Relaxed surfaces of TiTaC2 (P4/mmm)

Miller indices refer to the conventional cell with roughly a = 3.1 Å, c = 4.4 Å. A slab's termination, or an adsorbate's site, needn't be the most stable one. Unless it was free, the lattice is the bulk crystal's, which may come from another functional.

A (110) slab (8 C, 4 Ta and 4 Ti atoms), relaxed in RPBE:
16
Lattice="4.4232 0 0 0 4.4381 0 0 0 21.5571" pbc="T T F"
C 2.212 0 7.409
C 0 2.219 7.418
Ti 0 0 7.567
Ta 2.212 2.219 7.565
C 0 0 9.649
C 2.212 2.219 9.634
Ta 2.212 0 9.713
Ti 0 2.219 9.709
Ti 0 0 11.848
Ta 2.212 2.219 11.844
C 2.212 0 11.923
C 0 2.219 11.908
Ta 2.212 0 13.992
Ti 0 2.219 13.99
C 0 0 14.139
C 2.212 2.219 14.149

A (110) slab with H added as an adsorbate (16 C, 1 H, 8 Ta and 8 Ti atoms), relaxed in RPBE with the first 16 atoms held:
33
Lattice="4.4232 4.4381 0 -4.4232 4.4381 0 0 0 21.5571" pbc="T T F"
C 0 2.219 6.168
C -2.212 4.438 6.159
C 2.212 4.438 6.159
C 0 6.657 6.168
Ti 0 0 6.317
Ta -2.212 2.219 6.315
Ta 2.212 2.219 6.315
Ti 0 4.438 6.317
C 0 0 8.399
C -2.212 2.219 8.384
C 2.212 2.219 8.384
C 0 4.438 8.399
Ti 0 2.219 8.459
Ta -2.212 4.438 8.463
Ta 2.212 4.438 8.463
Ti 0 6.657 8.459
Ti 0 0.001 10.579
Ta -2.211 2.219 10.592
Ta 2.211 2.219 10.592
Ti 0 4.438 10.578
C 0 2.211 10.66
C -2.214 4.438 10.675
C 2.214 4.438 10.675
C 0 6.667 10.66
Ti 0 2.255 12.722
Ta -2.166 4.438 12.726
Ta 2.166 4.438 12.726
Ti 0 6.623 12.722
C -2.211 2.219 12.903
C 2.211 2.219 12.903
C 0 4.438 12.911
C 0 8.875 13.027
H 0 8.867 14.153

A (110) slab with N added as an adsorbate (16 C, 1 N, 8 Ta and 8 Ti atoms), relaxed in RPBE with the first 16 atoms held:
33
Lattice="4.4232 4.4381 0 -4.4232 4.4381 0 0 0 21.5571" pbc="T T F"
C 0 2.219 6.168
C -2.212 4.438 6.159
C 2.212 4.438 6.159
C 0 6.657 6.168
Ti 0 0 6.317
Ta -2.212 2.219 6.315
Ta 2.212 2.219 6.315
Ti 0 4.438 6.317
C 0 0 8.399
C -2.212 2.219 8.384
C 2.212 2.219 8.384
C 0 4.438 8.399
Ti 0 2.219 8.459
Ta -2.212 4.438 8.463
Ta 2.212 4.438 8.463
Ti 0 6.657 8.459
Ti 0.007 0.012 10.562
Ta -2.204 2.23 10.596
Ti -0.001 4.43 10.581
Ta -2.216 6.642 10.628
C -0.004 2.212 10.665
C -2.208 4.431 10.679
C 2.217 4.436 10.664
C 0.004 6.666 10.652
Ta 2.158 4.424 12.727
Ti -0.01 6.614 12.73
Ti -0.02 2.239 12.809
Ta -2.147 4.407 12.799
C -2.147 6.706 12.844
C -2.218 2.225 12.923
C -0.007 4.43 12.909
C 4.338 4.416 13.239
N -3.739 5.101 14.069

A (110) slab with N added as an adsorbate (16 C, 1 N, 8 Ta and 8 Ti atoms), relaxed in RPBE with the first 16 atoms held:
33
Lattice="4.4232 4.4381 0 -4.4232 4.4381 0 0 0 21.5571" pbc="T T F"
C 0 2.219 6.168
C -2.212 4.438 6.159
C 2.212 4.438 6.159
C 0 6.657 6.168
Ti 0 0 6.317
Ta -2.212 2.219 6.315
Ta 2.212 2.219 6.315
Ti 0 4.438 6.317
C 0 0 8.399
C -2.212 2.219 8.384
C 2.212 2.219 8.384
C 0 4.438 8.399
Ti 0 2.219 8.459
Ta -2.212 4.438 8.463
Ta 2.212 4.438 8.463
Ti 0 6.657 8.459
Ti -0.001 0 10.524
Ta -2.21 2.23 10.62
Ti -0.005 4.438 10.568
Ta -2.21 6.646 10.62
C 0.003 2.217 10.659
C -2.214 4.438 10.671
C 2.223 4.438 10.667
C 0.003 6.659 10.659
Ti 0.012 2.299 12.748
Ta 2.164 4.438 12.748
Ti 0.012 6.577 12.748
Ta -2.113 4.438 12.793
C -2.211 2.222 12.899
C -0.01 4.438 12.896
C -2.211 6.654 12.899
C 4.136 4.438 13.637
N -3.677 4.438 14.324

A (110) slab (16 C, 8 Ta and 8 Ti atoms), relaxed in RPBE with the first 16 atoms held:
32
Lattice="4.4232 4.4381 0 -4.4232 4.4381 0 0 0 21.5571" pbc="T T F"
C 0 2.219 6.168
C -2.212 4.438 6.159
C 2.212 4.438 6.159
C 0 6.657 6.168
Ti 0 0 6.317
Ta -2.212 2.219 6.315
Ta 2.212 2.219 6.315
Ti 0 4.438 6.317
C 0 0 8.399
C -2.212 2.219 8.384
C 2.212 2.219 8.384
C 0 4.438 8.399
Ti 0 2.219 8.459
Ta -2.212 4.438 8.463
Ta 2.212 4.438 8.463
Ti 0 6.657 8.459
Ta 2.21 2.219 10.595
Ti -0.001 4.438 10.599
Ti 4.422 4.438 10.6
Ta 2.21 6.657 10.595
C -0.002 2.219 10.663
C -2.213 4.438 10.678
C 2.21 4.438 10.678
C -0.001 6.657 10.663
Ti -0.003 2.218 12.746
Ta -2.213 4.437 12.743
Ta 2.21 4.437 12.743
Ti -0.003 6.656 12.746
C 2.21 2.218 12.905
C -0.002 4.437 12.892
C 4.421 4.437 12.892
C 2.21 6.656 12.905

A (110) slab with O added as an adsorbate (16 C, 1 O, 8 Ta and 8 Ti atoms), relaxed in RPBE with the first 16 atoms held:
33
Lattice="4.4232 4.4381 0 -4.4232 4.4381 0 0 0 21.5571" pbc="T T F"
C 0 2.219 6.168
C -2.212 4.438 6.159
C 2.212 4.438 6.159
C 0 6.657 6.168
Ti 0 0 6.317
Ta -2.212 2.219 6.315
Ta 2.212 2.219 6.315
Ti 0 4.438 6.317
C 0 0 8.399
C -2.212 2.219 8.384
C 2.212 2.219 8.384
C 0 4.438 8.399
Ti 0 2.219 8.459
Ta -2.212 4.438 8.463
Ta 2.212 4.438 8.463
Ti 0 6.657 8.459
Ta -2.212 2.257 10.624
Ti -4.392 4.438 10.641
Ti -0.031 4.438 10.641
Ta -2.212 6.619 10.624
C 0 2.219 10.666
C -2.212 4.438 10.659
C 2.212 4.438 10.67
C 0 6.657 10.666
Ti 0 2.219 12.773
Ta 2.212 4.438 12.752
Ti 0 6.657 12.773
C 2.212 2.241 12.899
C 0.026 4.438 12.891
C 4.397 4.438 12.891
C 2.212 6.635 12.899
Ta -2.212 4.438 13.339
O -2.212 4.438 15.088

A (110) slab with O added as an adsorbate (16 C, 1 O, 8 Ta and 8 Ti atoms), relaxed in RPBE with the first 16 atoms held:
33
Lattice="4.4232 4.4381 0 -4.4232 4.4381 0 0 0 21.5571" pbc="T T F"
C 0 2.219 6.168
C -2.212 4.438 6.159
C 2.212 4.438 6.159
C 0 6.657 6.168
Ti 0 0 6.317
Ta -2.212 2.219 6.315
Ta 2.212 2.219 6.315
Ti 0 4.438 6.317
C 0 0 8.399
C -2.212 2.219 8.384
C 2.212 2.219 8.384
C 0 4.438 8.399
Ti 0 2.219 8.459
Ta -2.212 4.438 8.463
Ta 2.212 4.438 8.463
Ti 0 6.657 8.459
Ta 2.207 2.222 10.573
Ti 0.009 4.433 10.597
Ti 4.411 4.439 10.612
Ta 2.222 6.645 10.601
C 0.004 6.654 10.646
C -0.005 2.225 10.658
C -2.212 4.437 10.657
C 2.203 4.434 10.677
Ta -2.233 4.504 12.708
Ti -0.045 6.681 12.708
Ti -0.01 2.229 12.78
Ta 2.191 4.403 12.782
C 0.021 8.846 12.806
C 2.18 2.252 12.906
C -0.013 4.463 12.918
C -2.263 2.301 13.03
O 2.788 6.059 14.078

A (110) slab with O added as an adsorbate (16 C, 1 O, 8 Ta and 8 Ti atoms), relaxed in RPBE with the first 16 atoms held:
33
Lattice="4.4232 4.4381 0 -4.4232 4.4381 0 0 0 21.5571" pbc="T T F"
C 0 2.219 6.168
C -2.212 4.438 6.159
C 2.212 4.438 6.159
C 0 6.657 6.168
Ti 0 0 6.317
Ta -2.212 2.219 6.315
Ta 2.212 2.219 6.315
Ti 0 4.438 6.317
C 0 0 8.399
C -2.212 2.219 8.384
C 2.212 2.219 8.384
C 0 4.438 8.399
Ti 0 2.219 8.459
Ta -2.212 4.438 8.463
Ta 2.212 4.438 8.463
Ti 0 6.657 8.459
Ta -2.206 2.233 10.595
Ti 0.01 4.438 10.57
Ta -2.206 6.643 10.595
C 0.001 2.218 10.658
Ti -4.418 4.438 10.655
C -2.213 4.438 10.679
C 2.216 4.438 10.661
C 0.001 6.658 10.658
Ti -0.015 2.263 12.73
Ta 2.138 4.438 12.706
Ti -0.015 6.613 12.73
Ta -2.176 4.438 12.79
C 2.186 2.229 12.89
C -0.033 4.438 12.903
C 2.186 6.647 12.89
C 4.36 4.438 12.961
O -3.838 4.438 14.18
